Relaxed surfaces of SiPrLiO4 (I-4)

Miller indices refer to the conventional cell with roughly a = 5.0 Å, c = 6.3 Å. A slab's termination, or an adsorbate's site, needn't be the most stable one. Unless it was free, the lattice is the bulk crystal's, which may come from another functional.

A (100) slab (4 Li, 16 O, 4 Pr and 4 Si atoms), relaxed in r2SCAN:
28
Lattice="5.1455 0 0 0 6.3753 0 0 0 25.341" pbc="T T F"
O 0.678 5.134 7.842
O 4.278 1.101 7.888
Li 2.571 0.208 8.082
Si 0.012 6.354 8.671
Pr 0.031 3.117 8.967
O 1.224 0.886 9.376
O 4.18 5.638 9.797
O 3.48 2.462 10.449
O 1.501 4.257 10.553
Pr 2.578 0.246 11.349
Si 2.58 3.405 11.431
Li 5.11 4.987 11.352
O 3.565 4.4 12.264
O 1.73 2.446 12.449
O 0.843 5.634 12.892
O 4.153 1.213 13.077
Si 5.138 0.217 13.91
Li 2.609 1.799 13.989
Pr 5.141 3.433 13.992
O 1.072 1.069 14.788
O 4.239 5.649 14.892
O 3.538 2.45 15.544
O 1.349 4.074 15.965
Pr 2.541 6.304 16.374
Si 2.561 3.167 16.67
Li 0.002 3.395 17.259
O 1.895 1.946 17.499
O 3.441 4.289 17.453

A (110) slab (8 Li, 32 O, 8 Pr and 8 Si atoms), relaxed in r2SCAN:
56
Lattice="6.3753 0 0 0 7.2769 0 0 0 30.1137" pbc="T T F"
Li 4.339 1.361 7.71
O 2.521 0.524 8.406
O 4.812 2.989 8.507
O 4.982 0.052 8.903
O 0.679 4.545 9.074
Si 6.026 3.344 9.543
Si 3.519 7.273 9.579
Pr 2.816 3.447 9.712
Pr 0.641 6.896 9.682
O 0.673 2.109 9.879
O 3.127 5.778 10.112
O 3.101 0.941 10.873
O 5.292 3.798 10.935
Li 4.571 5.403 11.359
Li 1.582 1.834 11.489
O 5.614 6.95 11.829
O 2.177 3.525 12.006
O 1.003 1.271 13.072
O 4.112 4.978 13.149
Pr 3.325 0.054 13.198
Pr 6.35 3.675 13.199
Si 0.095 7.203 13.202
Si 3.187 3.643 13.296
O 1.112 5.935 13.348
O 4.161 2.331 13.397
O 5.494 0.077 14.503
O 2.268 3.729 14.634
Li 4.909 1.808 15.06
Li 1.721 5.469 15.053
O 5.455 3.548 15.48
O 2.306 7.2 15.611
O 0.974 4.946 16.716
O 4.299 1.342 16.766
Si 6.374 3.634 16.817
Si 3.282 0.073 16.912
Pr 3.162 3.602 16.915
Pr 0.138 7.223 16.916
O 0.925 2.298 16.965
O 4.191 6.006 17.042
O 5.365 3.752 18.108
O 2.427 0.327 18.284
Li 4.77 5.443 18.624
Li 1.383 1.874 18.755
O 2.104 3.479 19.178
O 6.289 6.336 19.24
O 6.315 1.499 20.001
O 3.861 5.168 20.235
Pr 3.828 0.381 20.432
Pr 6.004 3.83 20.402
Si 0.331 0.004 20.535
Si 2.838 3.933 20.571
O 3.866 2.732 21.04
O 1.795 7.225 21.211
O 1.625 4.288 21.607
O 5.708 6.752 21.707
Li 1.152 5.916 22.403

A (001) slab (8 Li, 32 O, 8 Pr and 8 Si atoms), relaxed in r2SCAN:
56
Lattice="7.2769 0 0 0 7.2769 0 0 0 28.3105" pbc="T T F"
Li 1.819 1.819 7.581
O 3.372 1.441 8.43
O 0.266 2.197 8.43
O 0.01 5.045 8.526
O 3.629 5.871 8.526
Si 3.536 0.033 9.276
Si 0.102 3.606 9.276
Pr 3.74 3.743 9.484
Pr 7.176 7.172 9.484
O 4.9 0.188 10.217
O 6.015 3.45 10.217
O 1.392 3.716 10.316
O 2.246 7.199 10.316
Li 5.458 1.819 10.926
Li 1.819 5.458 10.92
O 7.099 1.294 11.644
O 3.816 2.345 11.644
O 3.535 4.982 11.643
O 0.103 5.933 11.643
Pr 3.62 0.037 12.515
Pr 0.018 3.602 12.515
Si 3.65 3.653 12.604
Si 7.265 7.262 12.604
O 1.336 0.119 13.507
O 2.302 3.519 13.507
O 4.982 3.773 13.534
O 5.934 7.142 13.534
Li 5.458 5.458 14.142
Li 1.819 1.819 14.168
O 3.504 1.343 14.776
O 0.135 2.295 14.776
O 7.157 4.975 14.804
O 3.758 5.941 14.804
Si 3.624 0.012 15.707
Si 0.015 3.627 15.707
Pr 3.675 3.656 15.796
Pr 7.24 7.259 15.796
O 4.932 0.178 16.667
O 5.983 3.461 16.667
O 1.343 3.742 16.668
O 2.295 7.173 16.668
Li 5.458 1.819 17.385
Li 1.819 5.458 17.39
O 3.56 5.031 17.995
O 0.078 5.885 17.995
O 7.089 1.261 18.094
O 3.827 2.377 18.094
Pr 3.534 0.101 18.826
Pr 0.105 3.537 18.826
Si 3.671 3.741 19.034
Si 7.244 7.175 19.034
O 2.232 3.648 19.785
O 1.406 7.267 19.785
O 5.08 3.905 19.881
O 5.835 7.011 19.881
Li 5.458 5.458 20.729
